Relaxed structures from a DFT study of the aqueous equilibrium [CrF4(H2O)2]⁻ ⇌ [CrF4(OH)(H2O)]²⁻ + H⁺

They can include metastable forms and fragments. Learned potentials proposed many of the starting structures.

A dissolved species (1 Cr, 4 F, 4 H and 2 O atoms, charge -1, quartet), relaxed in B3LYP-D4 in a continuum of water:
11
pbc="F F F"
Cr -0.685 -0.114 -0.268
F -1.171 -0.164 1.571
F 0.105 0.029 -1.992
F -2.235 0.821 -0.77
F -1.445 -1.792 -0.635
O 1.112 -1.042 0.339
O 0.243 1.731 0.175
H 1.014 -1.603 1.126
H 1.061 1.901 -0.321
H 1.527 -1.604 -0.337
H 0.474 1.838 1.112

A dissolved species (1 Cr, 4 F, 4 H and 2 O atoms, charge -1, quartet), relaxed in B3LYP-D4 in a continuum of water:
11
pbc="F F F"
Cr -0.004 0.566 -0.617
F 1.217 1.881 -1.175
F -1.236 0.973 -1.975
F -0.842 1.716 0.644
F 0.843 -0.807 -1.626
O -1.314 -0.942 0.072
O 1.315 0.036 0.945
H -0.938 -1.837 0.045
H -1.637 -0.817 0.98
H 0.928 0.099 1.834
H 1.666 -0.867 0.873

A dissolved species (1 Cr, 4 F, 4 H and 2 O atoms, charge -1, quartet), relaxed in B3LYP-D4 in a continuum of water:
11
pbc="F F F"
Cr -0.075 0.035 -0.025
F -1.609 -1.083 -0.174
F -1.1 1.519 -0.626
F 0.977 -1.469 0.477
F 1.43 1.168 0.231
O -0.634 0.395 1.936
O 0.442 -0.331 -1.996
H 0.09 0.327 2.582
H -1.322 -0.219 2.243
H 1.284 -0.806 -2.099
H 0.516 0.464 -2.55

A dissolved species (1 Cr, 4 F, 4 H and 2 O atoms, charge -1, quartet), relaxed in B3LYP-D4 in a continuum of water:
11
pbc="F F F"
Cr -0.036 0.05 0.068
F 0.047 1.895 0.53
F -1.134 -0.282 1.587
F 1.164 0.355 -1.377
F -0.218 -1.765 -0.47
O -1.689 0.5 -1.092
O 1.6 -0.377 1.261
H 1.405 -0.988 1.992
H -1.715 1.423 -1.395
H 2.357 -0.762 0.787
H -1.781 -0.046 -1.891

A dissolved species (1 Cr and 4 F atoms, charge -1, quartet), relaxed in B3LYP-D4 in a continuum of water:
5
pbc="F F F"
Cr -0.112 -0.189 0.104
F 1.269 -1.273 0.711
F 0.369 1.357 0.912
F 0.401 -0.046 -1.626
F -1.928 0.151 -0.101

A dissolved species (1 Cr, 4 F, 4 H and 2 O atoms, charge -1, quartet), relaxed in B3LYP-D4 in a continuum of water:
11
pbc="F F F"
Cr 0.001 0.659 0.513
F 1.392 -0.26 1.429
F 0.923 2.295 0.513
F -1.392 1.307 -0.608
F -0.927 1.064 2.095
O 1.01 0.121 -1.263
O -1.003 -1.197 0.431
H 1.612 -0.636 -1.162
H -0.428 -1.979 0.382
H 0.428 -0.101 -2.009
H -1.616 -1.272 -0.32

A dissolved species with 12 outer waters (1 Cr, 4 F, 28 H and 14 O atoms, charge -1, quartet), relaxed in B3LYP-D4 in a continuum of water:
47
pbc="F F F"
Cr -0.301 0.153 0.549
F -0.82 -0.314 2.312
F 0.327 0.63 -1.216
F -1.754 1.392 0.42
F -1.395 -1.232 -0.194
O 1.294 -1.101 0.644
O 0.923 1.576 1.368
H 1.245 -1.866 1.277
H 1.525 1.982 0.7
H 1.588 -1.477 -0.235
H 0.496 2.341 1.851
O -1.282 -3.636 1.053
H -1.367 -2.749 0.638
H -0.45 -3.574 1.571
O -0.573 -2.544 -2.417
H -0.7 -3.474 -2.115
H -0.922 -2.008 -1.67
O -0.186 3.7 2.535
H 0.483 4.377 2.72
H -0.652 4.004 1.711
O 0.282 4.261 -1.931
H -0.15 3.569 -2.481
H 1.068 3.799 -1.572
O -0.896 2.009 -3.128
H -0.437 1.425 -2.477
H -0.621 1.694 -4.002
O 2.202 2.466 -0.873
H 3.121 2.281 -1.12
H 1.666 1.715 -1.219
O -0.907 -5.06 -1.245
H -0.063 -5.533 -1.195
H -1.01 -4.624 -0.36
O -1.503 4.065 0.201
H -1.645 3.092 0.22
H -0.865 4.199 -0.54
O 1.111 -3.138 2.415
H 0.968 -2.609 3.243
H 1.884 -3.699 2.572
O 0.425 -1.39 4.357
H -0.036 -0.895 3.634
H 1.145 -0.809 4.643
O -3.331 1.392 -1.808
H -2.85 1.332 -0.956
H -2.613 1.613 -2.436
O 2.009 -2.089 -1.727
H 2.465 -2.941 -1.651
H 1.101 -2.308 -2.069

A dissolved species with 12 outer waters (1 Cr, 4 F, 28 H and 14 O atoms, charge -1, quartet), relaxed in B3LYP-D4 in a continuum of water:
47
pbc="F F F"
Cr -0.237 0.551 -0.027
F -0.969 -0.253 1.557
F 0.57 1.374 -1.574
F -1.785 1.669 -0.16
F -1.071 -0.757 -1.114
O 1.462 -0.535 0.157
O 0.712 1.917 1.171
H 1.65 -1.01 1.009
H 1.551 2.217 0.741
H 1.751 -1.13 -0.592
H 0.223 2.749 1.435
O -0.823 -4.707 -0.076
H -0.133 -5.371 0.072
H -0.726 -4.063 0.674
O -0.54 4.17 1.85
H -0.983 4.38 0.987
H 0.102 4.883 1.991
O 1.936 -1.774 2.512
H 1.533 -1.12 3.138
H 2.847 -1.918 2.808
O -4.134 0.637 0.645
H -4.79 1.325 0.459
H -3.278 1.022 0.351
O 0.227 3.9 -2.446
H 0.346 2.966 -2.153
H 1.071 4.33 -2.242
O 2.215 -2.102 -1.859
H 2.823 -2.802 -1.576
H 1.352 -2.559 -2.039
O -0.309 -3.031 -2.178
H -0.478 -3.695 -1.464
H -0.642 -2.177 -1.802
O -1.784 4.306 -0.563
H -1.911 3.337 -0.444
H -1.074 4.337 -1.245
O -1.518 -3.708 -4.551
H -2.473 -3.627 -4.413
H -1.118 -3.457 -3.682
O 0.388 0.02 3.85
H -0.166 0.023 3.035
H 0.773 0.908 3.889
O 2.792 2.514 -0.505
H 3.544 1.912 -0.404
H 2.168 2.045 -1.1
O -0.59 -2.907 1.952
H -0.854 -1.986 1.735
H 0.352 -2.804 2.191

A dissolved species (1 Cr, 4 F, 3 H and 2 O atoms, charge -2, quartet), relaxed in B3LYP-D4 in a continuum of water:
10
pbc="F F F"
Cr 0.072 0.259 0.223
F -1.818 0.634 0.267
F -0.216 -1.272 1.372
F 1.946 -0.182 0.111
F 0.302 1.584 -1.165
O 0.408 1.491 1.675
O -0.311 -1.156 -1.378
H -0.436 1.872 1.957
H -0.326 -2.052 -1.001
H 0.379 -1.178 -2.06

A dissolved species (1 Cr, 4 F, 1 H and 1 O atoms, charge -2, quartet), relaxed in B3LYP-D4 in a continuum of water:
7
pbc="F F F"
Cr 0.422 -0.179 -0.038
F 0.134 -1.21 -1.627
F 0.604 -1.805 0.951
F 1.305 0.749 1.385
F 0.616 1.377 -1.129
O -1.375 0.139 0.456
H -1.706 0.93 0.003

A dissolved species (1 Cr, 4 F, 3 H and 2 O atoms, charge -2, quartet), relaxed in B3LYP-D4 in a continuum of water:
10
pbc="F F F"
Cr -0.321 -0.184 -0.118
F 0.725 -0.164 -1.747
F -1.638 0.945 -0.96
F -1.197 0.06 1.587
F 1.048 -1.233 0.746
O -1.328 -1.766 -0.59
O 0.802 1.608 0.368
H 1.213 1.579 1.247
H -0.844 -2.543 -0.276
H 1.54 1.699 -0.257

A dissolved species (1 Cr, 4 F, 3 H and 2 O atoms, charge -2, quartet), relaxed in B3LYP-D4 in a continuum of water:
10
pbc="F F F"
Cr 0.313 0.125 -0.537
F 1.246 -1.284 0.395
F 1.714 1.393 -0.066
F 1.148 -0.327 -2.187
F -0.705 1.538 -1.366
O -1.215 -1.075 -0.792
O -0.557 0.698 1.336
H -0.959 -1.966 -0.512
H 0.115 0.906 2.007
H -1.1 -0.009 1.722

A dissolved species (1 Cr, 4 F, 3 H and 2 O atoms, charge -2, quartet), relaxed in B3LYP-D4 in a continuum of water:
10
pbc="F F F"
Cr 0.324 0.079 0.099
F 0.5 1.193 -1.464
F -0.197 1.624 1.135
F 0.536 -1.5 -1
F 0.048 -1.045 1.641
O -1.784 -0.142 -0.37
O 2.209 0.259 0.488
H -1.883 -0.861 -1.016
H -2.162 0.64 -0.804
H 2.409 -0.246 1.29

A dissolved species (1 Cr, 4 F, 3 H and 2 O atoms, charge -2, quartet), relaxed in B3LYP-D4 in a continuum of water:
10
pbc="F F F"
Cr 0.072 -0.16 0.568
F 1.976 0.154 0.854
F -0.314 1.666 1.058
F 0.443 -1.946 -0.062
F -0.188 -0.777 2.351
O 0.497 0.536 -1.414
O -1.801 -0.374 0.047
H -1.93 -1.281 -0.266
H -0.124 1.213 -1.729
H 1.368 0.968 -1.407

A dissolved species with 12 outer waters (1 Cr, 4 F, 27 H and 14 O atoms, charge -2, quartet), relaxed in B3LYP-D4 in a continuum of water:
46
pbc="F F F"
Cr 0.438 0.084 0.039
F 1.698 0.215 -1.426
F -0.944 0.994 -0.978
F -0.732 0.116 1.592
F 1.776 -0.782 1.099
O -0.266 -1.608 -0.599
O 1.2 1.937 0.637
H 0.75 2.28 1.451
H 0.026 -2.351 -0.037
H 1.128 2.648 -0.058
O -0.33 -2.108 -3.182
H -0.914 -2.865 -3.337
H -0.317 -1.969 -2.183
O 2.469 -1.792 -3.052
H 2.289 -1.062 -2.419
H 1.564 -2.091 -3.274
O 0.105 -3.707 1.422
H -0.668 -3.22 1.801
H -0.257 -4.557 1.131
O -1.194 0.537 -3.6
H -1.187 0.734 -2.635
H -0.929 -0.409 -3.624
O -0.256 2.398 2.886
H -0.613 1.547 2.545
H 0.338 2.124 3.625
O 1.541 -1.07 3.689
H 1.623 -0.971 2.704
H 2.3 -1.611 3.953
O -1.79 3.476 -0.678
H -1.559 2.518 -0.768
H -2.457 3.641 -1.36
O -2.899 -1.949 -0.396
H -1.914 -1.801 -0.526
H -3.099 -2.756 -0.893
O -2.008 -2.12 2.275
H -2.516 -2.198 1.438
H -1.517 -1.276 2.134
O 1.271 1.959 -3.383
H 0.408 1.592 -3.672
H 1.532 1.32 -2.679
O 1.476 1.416 4.814
H 1.063 1.32 5.686
H 1.528 0.493 4.452
O 0.904 3.808 -1.314
H -0.068 3.873 -1.181
H 1.004 3.242 -2.116

A dissolved species with 12 outer waters (1 Cr, 4 F, 27 H and 14 O atoms, charge -2, quartet), relaxed in B3LYP-D4 in a continuum of water:
46
pbc="F F F"
Cr -0.758 0.238 0.352
F 0.165 0.104 -1.359
F -1.986 1.491 -0.44
F -1.601 0.436 2.062
F 0.586 -0.923 1.153
O -1.891 -1.268 -0.108
O 0.437 1.897 0.833
H 0.969 1.829 1.674
H -2.313 -1.638 0.69
H 1.077 2.103 0.109
O 3.148 -0.38 1.687
H 3.544 0.108 0.929
H 2.234 -0.614 1.402
O -3.091 -1.114 -2.526
H -2.276 -1.289 -3.033
H -2.759 -1.143 -1.59
O -0.838 -3.473 -1.097
H -1.255 -2.627 -0.734
H -1.585 -4.057 -1.296
O 1.873 1.63 3.103
H 2.45 0.927 2.719
H 1.193 1.139 3.623
O -0.195 0.206 4.261
H -0.681 0.662 4.965
H -0.772 0.277 3.457
O 1.944 2.032 -1.448
H 1.586 2.755 -2.019
H 1.339 1.265 -1.592
O -2.606 -2.798 2.325
H -1.689 -3.119 2.145
H -3.175 -3.557 2.132
O -1.633 2.431 -2.855
H -2.457 2.891 -3.073
H -1.772 2.065 -1.942
O 4.28 1.074 -0.419
H 3.494 1.5 -0.841
H 4.792 1.808 -0.047
O 0.654 3.9 -2.996
H -0.219 3.432 -2.947
H 0.52 4.733 -2.519
O 0.002 -3.474 1.622
H -0.215 -3.725 0.7
H 0.27 -2.529 1.522
O -0.283 -1.721 -3.272
H -0.414 -2.489 -2.678
H -0.089 -0.997 -2.634
